Relaxed structures: amorphous As34Ga24Se42

A learned potential made each cell by melting and quenching, and DFT then relaxed it at 0 K.

A cell of the glass, with its volume free (As34Ga24Se42), relaxed in r2SCAN+rVV10:
100
Lattice="13.8126 0 0 0 13.8126 0 0 0 13.8126" pbc="T T T"
Ga 11.694 7.363 0.078
Se 10.302 12.325 0.324
Ga 10.962 4.467 0.37
Se 6.932 1.217 0.792
Se 3.152 10.57 0.775
Se 10.868 2.135 0.944
Se 1.955 6.601 0.865
Ga 8.042 7.043 0.987
Ga 1.361 8.953 0.961
Ga 1.364 0.7 1.137
Ga 4.859 2.537 1.165
Ga 10.962 10.227 1.168
Ga 8.503 2.934 1.264
Se 3.707 0.318 1.448
Se 0.739 2.897 1.949
Se 11.837 5.926 2.101
Se 6.602 11.161 2.512
Se 13.798 13.08 2.618
Ga 4.424 10.325 2.891
Ga 7.162 13.499 2.933
Se 4.781 4.1 2.952
Ga 2.467 7.171 3.247
Se 8.041 7.156 3.326
Se 0.68 9.004 3.319
As 9.579 13.293 3.263
Ga 10.374 1.763 3.432
Ga 2.555 3.649 3.539
Se 11.292 9.698 3.466
Se 8.704 3.559 3.597
Ga 9.911 5.733 3.721
Se 4.577 8.067 3.672
Ga 3.854 0.232 3.9
Ga 0.229 1.42 3.863
Ga 1.066 11.317 4.021
Se 1.351 5.478 4.466
As 9.189 10.423 4.453
Se 3.343 11.742 4.598
Se 5.99 0.769 4.684
Se 2.293 1.687 5.11
Se 12.083 1.817 5.147
Se 13.239 12.016 5.614
As 9.866 12.529 5.58
Se 10.944 5.725 5.889
As 6.559 8.955 6.105
As 0.625 7.71 6.423
As 8.893 2.028 6.462
As 9.029 8.972 6.481
Ga 10.886 3.504 6.765
As 2.435 9.308 6.785
As 7.774 12.475 6.933
As 4.402 5.96 6.995
As 7.568 3.97 7.109
As 12.258 8.563 7.29
As 5.532 2.75 7.536
Se 1.55 4.168 7.523
As 6.66 6.922 7.456
As 13.176 10.842 7.623
As 2.377 12.809 7.818
Se 4.686 12.384 8.032
As 9.123 10.749 8.166
As 8.602 0.516 8.408
As 3.444 7.734 8.427
Se 13.27 0.48 8.509
As 5.809 9.066 8.465
As 1.132 6.347 8.583
As 1.563 10.629 8.693
Se 12.16 3.897 8.892
As 11.672 12.409 8.879
As 4.931 4.63 9.042
As 6.389 1.244 9.353
As 2.803 3.454 9.436
As 8.759 3.869 9.356
As 12.983 7.67 9.484
As 1.813 0.343 9.835
As 7.804 9.689 9.918
Ga 11.318 5.891 10.093
Se 8.968 6.163 10.067
Ga 12.308 1.886 10.262
Ga 4.967 11.98 10.39
As 1.701 5.204 10.818
Se 12.431 11.26 10.833
Se 7.162 2.939 10.859
As 7.342 11.883 10.925
Se 3.887 9.936 11.029
Se 10.42 0.885 11.235
Se 3.37 6.746 11.229
As 1.623 12.479 11.602
Se 3.735 13.766 11.588
Se 0.198 2.401 11.913
Ga 11.642 12.999 12.34
Se 12.308 5.511 12.423
As 0.159 0.239 12.872
Se 4.114 3.657 13.012
Ga 5.059 9.858 13.092
Se 6.941 11.295 13.223
Ga 4.053 5.98 13.502
Se 5.943 7.529 13.516
Se 8.564 4.885 13.63
Se 9.614 8.525 13.581
Se 13.047 9.38 13.638

A cell of the glass, with its volume free (As34Ga24Se42), relaxed in r2SCAN+rVV10:
100
Lattice="13.8439 0 0 0 13.8439 0 0 0 13.8439" pbc="T T T"
Se 3.68 1.384 0.263
As 7.35 10.196 0.257
Ga 10.017 5.79 0.532
As 9.368 11.633 0.519
Se 0.041 2.858 0.629
Se 1.102 8.95 0.621
Se 9.634 3.345 0.938
Ga 12.548 8.581 1.072
Se 4.887 8.094 1.41
Ga 1.771 1.312 1.626
Ga 12.758 12.083 1.596
Ga 11.755 2.465 1.661
Se 2.628 5.02 1.693
Se 12.21 6.252 1.702
Ga 6.44 6.204 1.787
Se 11.175 0.116 1.94
Ga 2.588 7.348 2.046
Se 8.699 7.308 1.966
As 3.892 11.263 2.092
As 5.88 12.783 2.29
Se 11.629 10.205 2.534
As 7.264 10.718 2.725
As 0.825 13.176 2.797
As 5.144 9.527 3.359
Ga 10.586 6.477 3.526
Ga 3.645 4.392 3.707
Se 6.093 4.651 3.698
Se 2.947 1.943 3.784
Se 11.984 3.335 4.01
As 9.671 4.258 3.967
As 0.877 10.176 3.972
As 2.628 11.976 4.062
As 1.464 7.806 4.194
Ga 11.546 0.914 4.323
Se 9.262 0.578 4.773
As 13.724 13.783 4.98
Se 11.412 7.907 5.262
As 1.135 2.064 5.432
Se 7.49 7.955 5.442
As 6.388 12.041 5.638
As 3.346 7.363 5.738
Se 2.866 5.012 5.857
Ga 6.887 5.59 5.892
As 9.144 4.626 6.295
As 8.234 2.075 6.373
As 0.252 10.068 6.38
As 4.647 10.408 6.381
Se 5.643 0.26 6.473
Ga 9.627 7.167 6.662
Se 8.073 11.093 7.123
Se 13.096 5.32 7.342
As 1.505 11.968 7.33
Se 2.603 1.622 7.44
Ga 13.386 7.723 7.397
As 6.645 9.22 7.462
As 12.042 11.047 7.5
Se 12.602 1.301 7.795
Se 2.19 7.85 7.856
As 5.492 5.578 7.974
Se 5.861 3.224 8.229
Ga 4.221 13.521 8.334
Se 8.812 0.944 8.391
As 3.556 11.16 8.479
Ga 0.719 2.124 8.842
Se 9.598 8.21 8.764
As 11.875 9.025 8.942
Ga 10.785 2.092 9.158
Se 10.104 4.346 9.163
As 0.563 4.598 9.163
As 2.774 5.819 9.203
As 13.68 11.964 9.191
Ga 7.782 3.74 9.658
Se 6.956 6.116 9.904
Se 0.753 9.869 10.087
Se 10.234 11.697 10.36
Se 4.927 0.525 10.54
As 8.113 12.685 10.711
Se 6.684 10.668 10.766
Se 0.83 1.001 10.988
As 2.116 7.274 11.132
Se 3.534 4.029 11.281
As 13.442 5.025 11.386
Se 11.135 1.59 11.623
Se 7.492 2.525 11.647
Ga 4.961 12.074 11.56
Ga 5.322 5.713 11.826
Se 4.29 7.905 11.812
Ga 2.956 0.402 12.059
Ga 13.268 2.668 12.06
Se 10.024 5.744 12.055
Se 2.718 11.86 12.135
Ga 9.578 3.406 12.299
Ga 0.061 9.89 12.369
As 1.812 5.256 12.511
Se 11.76 8.704 12.585
Ga 10.869 11.01 12.575
Se 13.125 12.142 13.044
As 8.349 13.495 13.107
As 6.249 12.389 13.721
Se 6.427 4.804 13.758

A cell of the glass, with its volume free (As34Ga24Se42), relaxed in r2SCAN+rVV10:
100
Lattice="13.8752 0 0 0 13.8752 0 0 0 13.8752" pbc="T T T"
Ga 5.361 8.583 0.062
Ga 7.404 0.043 0.201
Ga 12.403 10.541 0.321
Se 3.047 8.072 0.409
As 1.233 13.303 0.384
Se 9.973 9.893 0.545
As 12.651 12.996 0.518
As 0.972 4.937 0.554
Ga 3.329 5.771 0.611
Se 5.781 10.843 0.768
Se 5.24 1.133 0.906
Se 7.07 7.173 0.895
As 12.246 7.122 1.335
Se 8.375 3.803 1.579
As 11.681 3.679 1.918
As 13.664 9.079 1.876
Ga 6.189 3.046 2.156
Se 2.165 12.289 2.317
Se 8.726 13.629 2.287
Ga 9.404 11.298 2.397
Se 4.489 4.864 2.551
As 13.402 5.326 2.614
Ga 3.909 0.028 2.724
Se 12.73 1.765 2.917
Ga 5.909 6.843 2.951
Ga 5.81 10.396 3.119
Se 2.696 1.879 3.646
Ga 9.151 4.668 3.675
Se 11.399 11.706 3.836
Se 4.562 8.558 3.949
Se 8.132 9.906 3.864
As 12.465 9.486 3.981
Se 10.981 6.254 4.219
Se 5.209 12.514 4.302
Ga 7.309 13.725 4.313
Se 6.592 2.246 4.456
Se 7.521 6.209 4.71
Ga 11.961 2.374 5.043
As 0.722 10.294 4.984
Ga 4.307 2.656 5.164
As 1.293 7.931 5.433
Se 9.702 3.089 5.512
Ga 9.49 11.168 5.544
Se 3.939 4.918 5.852
As 0.837 0.403 6.057
Se 8.646 13.281 6.226
Ga 10.937 5.101 6.345
Se 12.252 0.453 6.531
Se 13.128 3.98 6.525
Ga 6.171 5.325 6.532
Se 10.375 9.369 6.806
As 13.277 11.083 6.943
As 13.479 7.473 7.182
As 3.062 7.908 7.18
As 2.974 11.431 7.247
Se 4.04 1.403 7.287
As 1.775 2.404 7.39
Se 7.274 3.471 7.78
As 1.009 12.669 7.943
Se 6.971 7.251 8.004
As 1.492 6.216 8.195
Ga 12.61 2.176 8.254
Se 10.413 6.148 8.421
As 13.767 9.411 8.635
Se 4.684 12.357 8.686
As 2.379 9.593 8.818
Se 7.317 10.91 8.803
Ga 9.627 10.291 8.859
Ga 5.233 2.796 8.971
Ga 8.199 5.431 9.051
Se 11.106 12.187 9.141
Se 4.351 5.047 9.297
As 0.791 1.467 9.476
Se 11 2.767 9.881
Ga 7.063 8.874 9.965
As 12.38 4.724 10.199
As 3.5 13.639 10.356
Se 1.438 7.013 10.483
Se 5.263 1.349 10.883
As 0.661 3.455 10.945
Se 9.379 8.848 10.904
As 8.571 0.298 10.982
Ga 2.594 4.959 10.96
As 0.126 11.619 11.06
Ga 5.697 5.859 11.275
Se 7.921 5.153 11.366
Se 5.205 8.266 11.4
As 10.565 12.705 11.368
Se 12.768 9.779 11.937
As 12.77 13.599 12.03
Se 3.958 12.048 12.134
As 7.218 12.403 12.154
Ga 9.125 10.857 12.35
As 11.586 5.256 12.485
Se 4.225 4.46 12.695
Se 8.646 1.737 12.892
As 1.795 11.314 12.892
As 13.559 6.613 13.141
As 0.566 2.772 13.34
As 11.991 2.987 13.432

A cell of the glass, with its volume free (As34Ga24Se42), relaxed in r2SCAN+rVV10:
100
Lattice="13.8505 0 0 0 13.8505 0 0 0 13.8505" pbc="T T T"
Se 6.783 10.811 0.002
Ga 6.701 5.463 0.104
As 10.132 9.007 0.399
As 12.625 2.34 0.714
As 13.328 11.329 0.724
Se 6.202 0.474 0.759
As 4.533 2.237 0.794
Se 1.589 7.728 0.852
As 9.588 12.721 0.893
Se 11.911 7.47 0.975
Se 8.962 2.8 1.256
Ga 5.258 12.192 1.505
Se 2.859 11.676 1.572
As 11.088 10.916 1.651
Ga 7.835 1.178 2.535
Se 6.522 5.623 2.506
Se 8.04 8.775 2.621
As 1.754 3.041 2.785
Ga 5.319 3.549 2.762
As 12.295 1.461 3.01
Ga 8.68 4.428 2.971
Se 13.22 13.043 3.039
Se 10.638 5.696 3.206
Se 9.207 13.208 3.199
Se 4.092 8.397 3.313
Ga 1.733 13.116 3.404
As 3.18 1.16 3.543
Ga 3.554 10.701 3.758
Se 5.781 11.684 3.837
Se 3.367 4.453 3.979
Se 0.489 6.606 3.958
Ga 9.509 7.6 4.053
Ga 6.346 9.215 4.196
Se 6.504 2.053 4.407
As 13.734 3.023 4.366
Ga 2.721 6.818 4.682
Se 11.471 8.916 4.716
As 8.354 3.465 5.221
Se 2.002 11.609 5.37
Ga 12.921 7.217 5.779
As 6.684 5.159 5.944
As 0.611 1.312 6.026
As 3.06 1.624 5.952
As 8.246 7.029 6.11
Se 8.338 10.862 6.233
Se 11.124 1.303 6.521
As 6.823 8.982 6.603
Ga 10.554 10.101 6.599
Se 11.605 5.363 6.704
Se 3.714 6.935 6.871
Ga 3.204 13.235 6.994
Se 12.093 11.801 7.215
Se 5.622 12.833 7.299
As 3.29 4.66 7.446
Se 0.394 8.383 7.368
As 0.761 4.838 7.754
Ga 9.896 6.517 7.922
As 10.412 13.318 7.954
As 0.438 2.478 8.211
Se 7.843 2.046 8.275
Ga 6.8 4.248 8.316
Se 3.601 10.041 8.31
As 11.78 2.545 8.491
Se 10.364 8.794 8.635
Ga 5.918 0.876 8.926
As 3.761 2.104 9.034
Ga 12.705 8.336 9.118
Se 1.865 13.145 9.106
Ga 5.292 11.408 9.264
As 4.528 4.381 9.553
Se 8.268 5.794 9.569
As 11.841 0.425 9.789
Ga 0.547 5.452 10.141
Ga 2.243 9.501 10.126
Se 6.923 9.773 10.238
Se 13.747 10.33 10.269
Se 12.243 6.452 10.498
Se 2.365 7.125 10.564
As 2.788 0.716 10.841
Se 5.845 13.178 10.96
As 10.129 1.216 11.435
As 0.653 1.948 11.427
Se 10.992 3.424 11.573
Ga 8.821 4.454 11.576
Ga 7.648 11.659 11.628
Se 10.062 11.751 11.61
Se 7.13 2.703 11.696
As 10.666 9.36 11.884
Se 1.4 4.132 11.98
Ga 5.526 9.51 12.225
Se 3.217 10.293 12.23
As 13.02 9.69 12.517
Se 5.284 7.219 12.721
As 5.335 3.778 12.796
Ga 2.976 7.827 12.834
As 13.227 13.042 12.828
As 13.634 7.333 13.12
Se 8.844 6.093 13.273
As 11.272 0.466 13.587
As 0.762 1.036 13.782

A cell of the glass, with its volume free (As34Ga24Se42), relaxed in r2SCAN+rVV10:
100
Lattice="13.6782 0 0 0 13.6782 0 0 0 13.6782" pbc="T T T"
As 12.704 3.422 0.196
As 0.786 8.71 0.535
As 2.289 10.651 0.512
Se 3.471 4.68 0.75
As 1.336 13.023 0.978
Ga 10.666 6.408 1.084
Se 8.992 4.542 1.342
Se 10.738 12.159 1.333
Se 7.169 11.624 1.376
Se 9.485 8.499 1.628
Ga 5.862 9.626 1.801
Se 11.817 1.986 1.888
Ga 12.749 13.388 1.958
Se 4.473 1.226 2.362
Se 3.515 9.844 2.433
As 7.132 5.656 2.545
Se 12.493 5.976 2.583
Ga 10.886 10.146 2.801
Se 8.609 0.845 2.872
Ga 0.289 7.95 2.904
Ga 6.348 13.417 2.871
As 2.372 0.143 3.105
Ga 8.874 3.203 3.491
Se 1.027 3.338 3.471
Ga 8.49 7.369 3.632
As 13.205 10.174 3.595
Se 2.264 7.051 3.853
Se 6.347 8.602 3.99
Ga 3.289 11.725 3.977
Se 6.833 4.049 4.318
Ga 12.771 2.363 4.377
Se 12.37 13.566 4.433
Se 9.529 11.08 4.651
Ga 9.89 13.472 4.716
Ga 11.422 5.848 4.814
Se 5.605 12.249 4.879
Ga 1.404 5.138 4.966
Se 10.681 3.545 5.07
Ga 7.222 10.437 5.237
Se 9.856 7.437 5.547
As 1.973 10.845 5.937
As 13.407 9.604 6.033
Se 3.28 0.449 6.37
Se 3.179 4.237 6.37
Se 13.268 5.973 6.418
As 7.048 1.098 6.516
Se 9.448 0.815 6.85
Se 13.398 2.119 6.954
Se 5.949 6.597 7.195
Se 12.266 11.404 7.155
As 3.695 9.684 7.283
Ga 2.11 2.268 7.415
Se 7.97 9.96 7.416
As 1.642 12.747 7.506
Se 2.219 7.833 7.711
As 5.988 2.792 8.003
Ga 12.716 4.157 8.018
As 7.468 4.752 7.996
Ga 3.728 5.982 8.012
As 6.191 13.219 8.31
Ga 6.889 8.248 8.738
Se 10.491 4.344 8.774
As 11.161 10.366 9.095
As 3.259 11.483 9.056
As 8.477 12.598 9.106
Se 12.305 8.271 9.219
Se 12.288 0.478 9.607
Se 2.456 1.405 9.646
Se 3.871 4.591 9.926
As 1.426 10.076 9.945
As 6.095 1.413 10.047
Se 8.586 7.269 10.065
As 5.559 9.835 10.088
Se 0.126 4.333 10.243
As 8.573 1.115 10.346
As 7.598 5.135 10.433
Ga 0.369 1.848 10.725
As 12.102 12.163 10.837
Ga 11.428 4.465 10.937
As 7.405 11.17 10.889
As 2.88 8.278 10.969
As 5.342 5.951 11.17
Ga 12.886 7.945 11.537
As 0.578 11.472 11.83
Se 9.234 9.975 11.913
Se 10.998 6.529 12.346
As 4.542 9.605 12.318
As 1.368 7.031 12.439
Se 4.401 13.075 12.448
Se 10.908 2.736 12.451
Ga 10.292 12.026 12.608
Se 8.656 0.285 12.681
As 2.778 3.157 12.658
Ga 6.639 12.507 12.797
As 12.702 9.89 12.99
As 0.771 1.797 13.194
Se 6.528 2.695 13.298
Ga 4.427 1.545 13.452
As 5.66 4.931 13.475
Se 5.96 8.143 13.642

A cell of the glass, with its volume free (As34Ga24Se42), relaxed in r2SCAN+rVV10:
100
Lattice="13.8798 0 0 0 13.8798 0 0 0 13.8798" pbc="T T T"
Se 0.672 0.397 0.034
Se 1.19 4.285 0.225
Ga 0.669 11.868 0.326
Se 2.127 7.881 0.567
As 8.96 9.488 0.559
Ga 3.064 0.17 0.787
As 12.113 8.739 0.831
Se 4.841 5.014 0.922
As 6.415 9.355 0.885
Ga 9.933 4.999 1.018
As 8.915 1.634 1.051
As 11.387 1.83 1.144
Se 2.838 11.749 1.294
Ga 11.346 12.412 1.396
Ga 0.902 6.126 1.839
Ga 2.955 3.661 1.865
As 5.674 11.492 1.891
Se 13.115 10.859 1.984
Se 9.232 11.397 1.967
As 11.884 3.987 2.139
Se 8.401 6.481 2.245
Se 3.313 1.537 2.708
Se 12.903 7.468 2.766
Se 11.808 0.309 2.916
Ga 4.472 6.282 3.042
As 4.275 8.708 3.244
Se 8.167 2.31 3.257
Ga 7.817 4.625 3.59
Se 2.246 5.268 3.668
As 10.599 7.48 4.02
As 6.635 11.61 4.264
As 11.217 3.52 4.407
As 6.371 9.153 4.542
Se 5.67 4.796 4.675
Se 1.377 9.695 5.134
As 9.809 5.432 5.165
As 4.488 12.453 5.254
As 13.095 4.813 5.376
As 3.078 8.137 5.385
Se 11.551 11.806 5.533
As 9.926 13.638 5.475
Se 5.58 0.711 5.553
As 9.511 10.49 5.689
Se 13.145 0.967 6.082
As 11.775 7.801 6.268
As 0.534 2.987 6.436
Se 5.1 9.142 6.683
As 10.969 1.51 6.914
Ga 0.159 8.732 7.021
As 11.491 5.524 7.089
As 8.474 12.288 7.071
Se 7.921 3.13 7.243
Ga 6.125 4.691 7.153
As 9.811 8.731 7.391
Ga 4.344 1.311 7.498
As 5.124 11.439 7.472
Se 2.241 0.256 7.651
Se 3.922 3.737 7.742
Se 1.287 6.739 7.692
Se 6.423 6.699 8.354
As 2.824 11.12 8.46
Se 13.488 10.396 8.604
Se 13.807 3.472 8.707
Ga 11.181 10.075 8.872
Ga 11.088 0.369 9.073
Se 9.788 12.094 9.147
Se 5.861 0.337 9.225
Ga 1.03 1.469 9.335
Ga 7.445 2.202 9.371
Ga 1.71 7.582 9.893
As 3.539 9.21 9.906
Se 13.251 13.694 10.115
Ga 4.019 3.881 10.156
Se 9.773 5.213 10.152
Ga 7.366 5.66 10.22
As 2.619 12.402 10.539
Se 9.29 1.285 10.628
Ga 4.257 0.229 11.047
Se 6.294 3.611 11.023
Se 3.64 6.095 11.096
As 7.224 9.532 11.057
Se 2.652 2.154 11.17
Se 13.749 6.941 11.242
Se 10.893 9.247 11.3
Ga 9.937 7.038 11.749
Ga 10.099 3.289 11.809
Se 12.459 3.155 11.985
As 2.981 10.41 12.003
Se 7.46 7.318 12.123
Se 0.389 10.627 12.147
As 9.083 10.644 12.201
Ga 12.718 0.809 12.318
As 5.723 10.62 12.749
Se 11.092 13.054 12.974
Ga 0.094 8.418 13.076
Se 5.177 0.574 13.298
Ga 2.963 5.828 13.367
Se 11.339 6.365 13.512
As 8.448 3.618 13.59
As 6.865 12.651 13.827
